Relaxed surfaces of I2GeSrCa2 (C2/m)

Miller indices refer to the conventional cell with roughly a = 20.3 Å, b = 4.5 Å, c = 9.3 Å, beta = 103.2°. A slab's termination, or an adsorbate's site, needn't be the most stable one. Unless it was free, the lattice is the bulk crystal's, which may come from another functional.

A (001) slab (8 Ca, 4 Ge, 8 I and 4 Sr atoms), relaxed in r2SCAN+rVV10 with the first 13 atoms held:
24
Lattice="9.0786 0 0 2.2697 10.0588 0 0 0 24.6196" pbc="T T F"
I 9.074 0.944 6.328
Ca 2.265 8.091 7.921
Ca 6.816 7.851 8.083
I 6.781 4.712 8.206
I 2.285 4.817 8.204
Sr 2.194 1.438 8.696
Sr 6.886 1.395 8.718
Ge 4.544 8.662 9.549
Ge 9.076 8.64 9.575
Ca 4.515 5.844 10.589
Ca 9.099 5.821 10.594
I 4.533 2.364 11.032
I 9.085 2.371 11.088
Ca 2.295 8.956 11.532
Ca 6.789 8.988 11.528
Ge 6.813 6.169 12.548
Ge 2.27 6.137 12.57
Sr 2.359 3.305 13.417
Sr 6.757 3.354 13.417
I 6.839 0.031 13.908
I 4.526 9.993 13.915
Ca 9.084 6.956 14.036
Ca 4.548 6.717 14.198
I 4.55 3.785 15.791
